Relaxed structures from a DFT study of these cases:
- the reaction MoCl4* + H2 → MoHCl3* + HCl on amorphous HfO2 with 6.7 OH per nm², carrying the product of MoCl5 → MoCl4* + Cl*
- H2 adsorbed on amorphous HfO2 with 6.7 OH per nm², carrying the product of MoCl5 → MoCl4* + Cl*

They can include metastable forms and reference structures, such as a clean host or a free molecule. Learned potentials proposed many of the starting structures, and made any amorphous part.

A slab (Cl5H16Hf28MoO63, net moment 1 μB), relaxed in r2SCAN+rVV10 with the first 49 atoms held:
113
Lattice="11.0452 0 0 -0.3012 10.8186 0 0 0 30" pbc="T T F"
H 3.936 6.808 6
O 4.146 7.474 6.655
H 0.503 1.544 7.021
H 2.618 3.776 7.006
O 1.034 0.885 7.479
O 1.971 3.436 7.627
H 6.892 8.544 7.691
O 1.544 9.102 7.87
O 9.528 8.735 8.066
Hf 3.057 7.979 8.209
H 4.377 10.627 8.22
O 2.018 6.307 8.3
O 4.565 9.685 8.312
O 6.901 8.256 8.61
Hf -0.088 9.996 8.558
O 10.165 4.413 8.75
Hf 2.333 1.742 8.914
O 4.261 1.958 8.916
Hf 1.026 4.792 8.981
H 6.879 6.044 8.958
O 9.872 0.572 9.287
O 6.962 5.309 9.578
O 7.57 2.533 9.751
Hf 8.725 8.243 9.782
O 1.72 0.124 9.932
Hf 5.617 9.168 10.042
O 1.548 3.061 10.13
Hf 8.717 4.309 10.109
O 3.958 7.954 10.117
Hf 5.618 2.347 10.356
O 9.403 6.454 10.39
O 10.53 9.066 10.431
O 5.564 0.263 10.567
Hf 8.797 1.012 10.78
O 7.66 9.826 10.836
O 0.983 5.385 10.872
O 5.046 4.194 10.951
O 6.887 7.56 10.973
O 9.74 2.813 11.216
Hf 6.206 5.764 11.69
O 1.466 8.172 11.661
Hf 0.732 10.249 11.7
Hf -0.152 6.857 11.828
Hf 0.517 3.438 11.92
O 7.726 4.499 11.956
O 4.279 2.08 12.061
O 6.846 1.814 12.203
Hf 3.387 7.977 12.179
O 5.192 9.052 12.168
O 9.935 0.164 12.267
O 0.967 1.468 12.331
O 4.179 6.115 12.327
O 2.785 10.17 12.531
Hf 5.172 0.305 12.637
O 10.313 5.041 12.619
Hf 4.033 4.001 12.79
O 9.402 8.095 12.808
Hf 7.386 8.715 12.753
O 2.093 3.87 13.161
O 6.747 6.89 13.461
O 6.699 10.462 13.534
Hf 7.476 3.12 13.603
O 5.786 4.278 13.628
O 0.439 9.893 13.724
O 0.403 6.87 13.919
Hf 10.757 1.05 13.981
O -0.07 3.138 14.192
O 3.04 8.13 14.239
O 8.844 1.738 14.299
O 4.369 0.21 14.488
Hf 10.252 5.118 14.618
O 8.247 4.785 14.687
Hf 2.237 10.093 14.739
Hf 10.166 8.586 14.761
H 5.831 4.936 14.885
O 3.29 5.257 14.944
O 7.921 8.722 14.874
O 1.555 1.216 15.039
O 6.528 1.865 15.075
Hf 1.845 3.278 15.134
Hf 7.898 0.149 15.222
O 3.901 2.903 15.187
Hf 7.49 6.658 15.319
Hf 1.946 6.817 15.352
O 9.612 10.497 15.362
O 9.499 6.814 15.631
O 0.862 5.052 15.753
O 5.915 5.386 15.831
O 1.005 8.606 15.857
Hf 4.885 1.339 16.066
O 5.997 10.593 16.543
Hf 4.187 4.658 16.646
O 9.752 3.84 16.677
O 3.054 10.729 16.691
H 5.876 9.723 16.95
O 3.069 6.439 17.14
O 2.485 3.523 17.184
H 2.716 0.012 17.404
O 5.182 2.896 17.499
Cl 6.832 7.67 17.555
H 1.827 3.857 17.814
Cl 8.198 1.357 17.898
H 6.071 2.946 17.879
H 2.995 6.812 18.022
Cl 0.289 1.476 18.156
Mo 9.729 3.143 18.193
H 5.601 6.264 18.356
O 5.071 5.448 18.56
H 5.706 4.856 18.993
Cl 7.979 4.213 19.349
Cl 0.183 4.465 19.395
H 9.408 1.607 20.814
H 9.877 2.134 21.053

A slab (Cl5H16Hf28MoO63, net moment 1 μB), relaxed in r2SCAN+rVV10 with the first 49 atoms held:
113
Lattice="11.0452 0 0 -0.3012 10.8186 0 0 0 30" pbc="T T F"
H 3.936 6.808 6
O 4.146 7.474 6.655
H 0.503 1.544 7.021
H 2.618 3.776 7.006
O 1.034 0.885 7.479
O 1.971 3.436 7.627
H 6.892 8.544 7.691
O 1.544 9.102 7.87
O 9.528 8.735 8.066
Hf 3.057 7.979 8.209
H 4.377 10.627 8.22
O 2.018 6.307 8.3
O 4.565 9.685 8.312
O 6.901 8.256 8.61
Hf -0.088 9.996 8.558
O 10.165 4.413 8.75
Hf 2.333 1.742 8.914
O 4.261 1.958 8.916
Hf 1.026 4.792 8.981
H 6.879 6.044 8.958
O 9.872 0.572 9.287
O 6.962 5.309 9.578
O 7.57 2.533 9.751
Hf 8.725 8.243 9.782
O 1.72 0.124 9.932
Hf 5.617 9.168 10.042
O 1.548 3.061 10.13
Hf 8.717 4.309 10.109
O 3.958 7.954 10.117
Hf 5.618 2.347 10.356
O 9.403 6.454 10.39
O 10.53 9.066 10.431
O 5.564 0.263 10.567
Hf 8.797 1.012 10.78
O 7.66 9.826 10.836
O 0.983 5.385 10.872
O 5.046 4.194 10.951
O 6.887 7.56 10.973
O 9.74 2.813 11.216
Hf 6.206 5.764 11.69
O 1.466 8.172 11.661
Hf 0.732 10.249 11.7
Hf -0.152 6.857 11.828
Hf 0.517 3.438 11.92
O 7.726 4.499 11.956
O 4.279 2.08 12.061
O 6.846 1.814 12.203
Hf 3.387 7.977 12.179
O 5.192 9.052 12.168
O 9.961 0.16 12.254
O 0.983 1.473 12.334
O 4.179 6.118 12.328
O 2.798 10.176 12.55
Hf 5.167 0.304 12.637
O 10.292 5.044 12.584
Hf 4.02 4.003 12.769
O 9.402 8.106 12.799
Hf 7.381 8.686 12.769
O 2.086 3.869 13.165
O 6.782 6.856 13.494
O 6.69 10.448 13.526
Hf 7.471 3.132 13.601
O 5.767 4.273 13.61
O 0.451 9.903 13.728
O 0.403 6.873 13.9
Hf 10.773 1.059 13.976
O 8.843 1.723 14.234
O -0.087 3.149 14.174
O 3.022 8.115 14.242
O 4.418 0.178 14.521
Hf 10.235 5.141 14.564
O 8.266 4.74 14.74
Hf 10.157 8.604 14.748
Hf 2.252 10.087 14.752
H 5.758 4.953 14.874
O 7.921 8.73 14.883
O 3.222 5.227 14.979
O 1.554 1.22 15.063
O 6.533 1.892 15.051
Hf 7.909 0.168 15.171
Hf 1.815 3.295 15.157
O 3.877 2.9 15.262
Hf 7.473 6.642 15.404
Hf 1.919 6.811 15.367
O 9.611 10.517 15.368
O 9.498 6.836 15.586
O 0.78 5.056 15.758
O 5.833 5.385 15.815
O 0.997 8.615 15.859
Hf 4.916 1.351 16.08
Hf 4.143 4.64 16.691
O 3.12 10.696 16.695
O 6.543 0.053 16.761
O 2.359 3.572 17.216
O 3.027 6.43 17.163
H 6.138 10.007 17.197
Cl 9.859 2.768 17.323
O 8.124 5.371 17.395
Cl 6.474 7.857 17.422
O 5.056 2.869 17.543
H 2.548 10.714 17.467
H 1.651 4.028 17.699
H 2.973 6.835 18.032
H 5.815 2.884 18.151
H 5.564 6.285 18.401
Mo 8.9 4.526 18.615
O 5.074 5.445 18.591
Cl 0.013 5.301 18.959
H 5.652 4.919 19.163
Cl 7.463 2.872 19.479
Cl 8.25 5.785 20.453
H 2.012 8.665 22.961
H 2.586 8.225 23.119

A slab (Cl5H14Hf28MoO63, net moment 1 μB), relaxed in r2SCAN+rVV10 with the first 49 atoms held:
111
Lattice="11.0452 0 0 -0.3012 10.8186 0 0 0 30" pbc="T T F"
H 3.936 6.808 6
O 4.146 7.474 6.655
H 0.503 1.544 7.021
H 2.618 3.776 7.006
O 1.034 0.885 7.479
O 1.971 3.436 7.627
H 6.892 8.544 7.691
O 1.544 9.102 7.87
O 9.528 8.735 8.066
Hf 3.057 7.979 8.209
H 4.377 10.627 8.22
O 2.018 6.307 8.3
O 4.565 9.685 8.312
O 6.901 8.256 8.61
Hf -0.088 9.996 8.558
O 10.165 4.413 8.75
Hf 2.333 1.742 8.914
O 4.261 1.958 8.916
Hf 1.026 4.792 8.981
H 6.879 6.044 8.958
O 9.872 0.572 9.287
O 6.962 5.309 9.578
O 7.57 2.533 9.751
Hf 8.725 8.243 9.782
O 1.72 0.124 9.932
Hf 5.617 9.168 10.042
O 1.548 3.061 10.13
Hf 8.717 4.309 10.109
O 3.958 7.954 10.117
Hf 5.618 2.347 10.356
O 9.403 6.454 10.39
O 10.53 9.066 10.431
O 5.564 0.263 10.567
Hf 8.797 1.012 10.78
O 7.66 9.826 10.836
O 0.983 5.385 10.872
O 5.046 4.194 10.951
O 6.887 7.56 10.973
O 9.74 2.813 11.216
Hf 6.206 5.764 11.69
O 1.466 8.172 11.661
Hf 0.732 10.249 11.7
Hf -0.152 6.857 11.828
Hf 0.517 3.438 11.92
O 7.726 4.499 11.956
O 4.279 2.08 12.061
O 6.846 1.814 12.203
Hf 3.387 7.977 12.179
O 5.192 9.052 12.168
O 9.959 0.161 12.255
O 0.981 1.473 12.334
O 4.178 6.118 12.328
O 2.797 10.177 12.549
Hf 5.166 0.304 12.638
O 10.292 5.043 12.582
Hf 4.02 4.003 12.77
O 9.403 8.105 12.799
Hf 7.382 8.686 12.768
O 2.086 3.869 13.165
O 6.783 6.855 13.493
O 6.691 10.448 13.523
Hf 7.47 3.132 13.601
O 5.768 4.274 13.611
O 0.45 9.903 13.728
O 0.404 6.872 13.9
Hf 10.772 1.059 13.976
O 8.843 1.725 14.239
O -0.087 3.15 14.174
O 3.021 8.115 14.242
O 4.421 0.168 14.523
Hf 10.236 5.142 14.562
O 8.268 4.739 14.74
Hf 10.156 8.605 14.749
Hf 2.25 10.086 14.753
H 5.761 4.954 14.875
O 7.921 8.73 14.882
O 6.53 1.889 15.047
O 3.224 5.228 14.979
O 1.552 1.22 15.062
Hf 7.906 0.167 15.171
Hf 1.815 3.295 15.156
O 3.878 2.899 15.256
Hf 7.476 6.641 15.402
Hf 1.919 6.811 15.367
O 9.61 10.517 15.368
O 9.5 6.837 15.585
O 0.781 5.055 15.758
O 5.837 5.386 15.816
O 0.997 8.615 15.858
Hf 4.913 1.351 16.079
Hf 4.145 4.64 16.69
O 3.109 10.708 16.698
O 6.54 0.052 16.76
O 2.364 3.57 17.214
O 3.031 6.43 17.162
H 6.138 10.008 17.2
Cl 9.884 2.74 17.363
O 8.149 5.358 17.398
Cl 6.497 7.852 17.43
O 5.06 2.87 17.539
H 2.522 10.751 17.459
H 1.656 4.022 17.702
H 2.972 6.833 18.032
H 5.821 2.885 18.145
H 5.572 6.281 18.402
Mo 8.924 4.519 18.622
O 5.079 5.442 18.589
Cl 0.042 5.294 18.952
H 5.658 4.91 19.155
Cl 7.457 2.888 19.485
Cl 8.296 5.788 20.46

A slab (Cl4H15Hf28MoO63, net moment 1 μB), relaxed in r2SCAN+rVV10 with the first 49 atoms held:
111
Lattice="11.0452 0 0 -0.3012 10.8186 0 0 0 30" pbc="T T F"
H 3.936 6.808 6
O 4.146 7.474 6.655
H 0.503 1.544 7.021
H 2.618 3.776 7.006
O 1.034 0.885 7.479
O 1.971 3.436 7.627
H 6.892 8.544 7.691
O 1.544 9.102 7.87
O 9.528 8.735 8.066
Hf 3.057 7.979 8.209
H 4.377 10.627 8.22
O 2.018 6.307 8.3
O 4.565 9.685 8.312
O 6.901 8.256 8.61
Hf -0.088 9.996 8.558
O 10.165 4.413 8.75
Hf 2.333 1.742 8.914
O 4.261 1.958 8.916
Hf 1.026 4.792 8.981
H 6.879 6.044 8.958
O 9.872 0.572 9.287
O 6.962 5.309 9.578
O 7.57 2.533 9.751
Hf 8.725 8.243 9.782
O 1.72 0.124 9.932
Hf 5.617 9.168 10.042
O 1.548 3.061 10.13
Hf 8.717 4.309 10.109
O 3.958 7.954 10.117
Hf 5.618 2.347 10.356
O 9.403 6.454 10.39
O 10.53 9.066 10.431
O 5.564 0.263 10.567
Hf 8.797 1.012 10.78
O 7.66 9.826 10.836
O 0.983 5.385 10.872
O 5.046 4.194 10.951
O 6.887 7.56 10.973
O 9.74 2.813 11.216
Hf 6.206 5.764 11.69
O 1.466 8.172 11.661
Hf 0.732 10.249 11.7
Hf -0.152 6.857 11.828
Hf 0.517 3.438 11.92
O 7.726 4.499 11.956
O 4.279 2.08 12.061
O 6.846 1.814 12.203
Hf 3.387 7.977 12.179
O 5.192 9.052 12.168
O 9.951 0.167 12.264
O 0.978 1.475 12.336
O 4.178 6.118 12.327
Hf 5.164 0.304 12.641
O 10.292 5.039 12.576
O 2.797 10.178 12.551
Hf 4.02 4.005 12.761
O 9.404 8.108 12.796
Hf 7.38 8.675 12.771
O 2.085 3.867 13.159
O 6.788 6.846 13.502
O 6.692 10.446 13.51
Hf 7.466 3.129 13.605
O 5.762 4.265 13.611
O 0.449 9.909 13.728
O 0.405 6.872 13.895
Hf 10.771 1.06 13.981
O 10.952 3.149 14.197
O 3.017 8.113 14.243
O 8.843 1.731 14.28
O 4.422 0.171 14.53
Hf 10.228 5.155 14.554
O 8.27 4.728 14.742
Hf 10.155 8.612 14.747
Hf 2.252 10.088 14.757
H 5.752 4.946 14.882
O 7.919 8.735 14.883
O 6.52 1.879 15.036
O 3.21 5.22 14.982
O 1.55 1.226 15.068
Hf 1.824 3.309 15.149
Hf 7.897 0.149 15.162
O 3.876 2.896 15.287
Hf 7.473 6.631 15.431
Hf 1.912 6.812 15.369
O 9.609 10.521 15.38
O 9.498 6.845 15.567
O 0.763 5.042 15.756
O 5.827 5.375 15.82
O 0.993 8.619 15.853
Hf 4.918 1.353 16.094
Hf 4.137 4.642 16.707
O 3.116 10.703 16.701
O 6.562 0.068 16.776
O 2.333 3.591 17.224
O 3.007 6.436 17.156
H 6.157 10.022 17.214
O 8.185 5.412 17.381
Cl 6.409 7.88 17.386
H 2.547 10.716 17.476
O 5.073 2.875 17.551
H 1.65 4.101 17.688
H 2.903 6.806 18.037
H 5.78 2.934 18.216
H 5.449 6.325 18.413
O 4.998 5.466 18.594
H 9.602 3.479 18.752
Cl 0.023 5.693 18.808
Mo 8.846 4.989 18.882
H 5.623 4.934 19.131
Cl 7.151 3.557 19.793
Cl 8.457 6.401 20.667

A slab (Cl4H15Hf28MoO63, net moment 1 μB), relaxed in r2SCAN+rVV10 with the first 49 atoms held:
111
Lattice="11.0452 0 0 -0.3012 10.8186 0 0 0 30" pbc="T T F"
H 3.936 6.808 6
O 4.146 7.474 6.655
H 0.503 1.544 7.021
H 2.618 3.776 7.006
O 1.034 0.885 7.479
O 1.971 3.436 7.627
H 6.892 8.544 7.691
O 1.544 9.102 7.87
O 9.528 8.735 8.066
Hf 3.057 7.979 8.209
H 4.377 10.627 8.22
O 2.018 6.307 8.3
O 4.565 9.685 8.312
O 6.901 8.256 8.61
Hf -0.088 9.996 8.558
O 10.165 4.413 8.75
Hf 2.333 1.742 8.914
O 4.261 1.958 8.916
Hf 1.026 4.792 8.981
H 6.879 6.044 8.958
O 9.872 0.572 9.287
O 6.962 5.309 9.578
O 7.57 2.533 9.751
Hf 8.725 8.243 9.782
O 1.72 0.124 9.932
Hf 5.617 9.168 10.042
O 1.548 3.061 10.13
Hf 8.717 4.309 10.109
O 3.958 7.954 10.117
Hf 5.618 2.347 10.356
O 9.403 6.454 10.39
O 10.53 9.066 10.431
O 5.564 0.263 10.567
Hf 8.797 1.012 10.78
O 7.66 9.826 10.836
O 0.983 5.385 10.872
O 5.046 4.194 10.951
O 6.887 7.56 10.973
O 9.74 2.813 11.216
Hf 6.206 5.764 11.69
O 1.466 8.172 11.661
Hf 0.732 10.249 11.7
Hf -0.152 6.857 11.828
Hf 0.517 3.438 11.92
O 7.726 4.499 11.956
O 4.279 2.08 12.061
O 6.846 1.814 12.203
Hf 3.387 7.977 12.179
O 5.192 9.052 12.168
O 9.973 0.159 12.245
O 0.986 1.479 12.339
O 4.178 6.118 12.329
O 2.797 10.172 12.55
Hf 5.176 0.305 12.641
O 10.294 5.04 12.582
Hf 4.019 4.002 12.762
O 9.404 8.105 12.802
Hf 7.379 8.685 12.778
O 2.083 3.872 13.164
O 6.785 6.852 13.5
O 6.693 10.447 13.538
Hf 7.468 3.132 13.601
O 5.761 4.273 13.609
O 0.452 9.904 13.728
O 0.413 6.862 13.899
Hf 10.773 1.059 13.974
O 8.841 1.719 14.204
O 10.955 3.151 14.202
O 3.022 8.112 14.246
O 4.41 0.181 14.517
Hf 10.236 5.148 14.562
O 8.273 4.735 14.736
Hf 10.154 8.608 14.748
Hf 2.251 10.088 14.749
H 5.756 4.952 14.872
O 7.92 8.727 14.893
O 6.528 1.89 15.048
O 3.206 5.215 14.986
O 1.555 1.225 15.063
Hf 7.912 0.184 15.189
Hf 1.821 3.3 15.151
O 3.879 2.897 15.278
Hf 7.48 6.637 15.415
Hf 1.918 6.812 15.369
O 9.613 10.518 15.361
O 9.503 6.84 15.576
O 0.761 5.048 15.792
O 5.832 5.38 15.816
O 0.993 8.611 15.859
Hf 4.918 1.339 16.087
O 6.502 0.006 16.735
Hf 4.15 4.626 16.693
O 3.108 10.695 16.695
O 2.342 3.572 17.225
O 3.025 6.421 17.164
H 6.095 9.95 17.151
Cl 9.142 2.201 17.403
O 8.2 5.356 17.385
Cl 6.485 7.837 17.443
H 2.521 10.733 17.456
O 5.048 2.848 17.551
H 1.641 4.072 17.663
H 3.037 6.87 18.012
H 5.709 2.852 18.267
H 10.503 4.262 18.276
H 5.552 6.258 18.396
Mo 8.825 4.267 18.504
O 5.058 5.422 18.586
H 5.655 4.858 19.115
Cl 7.09 3.257 19.842
Cl 9.448 5.473 20.353
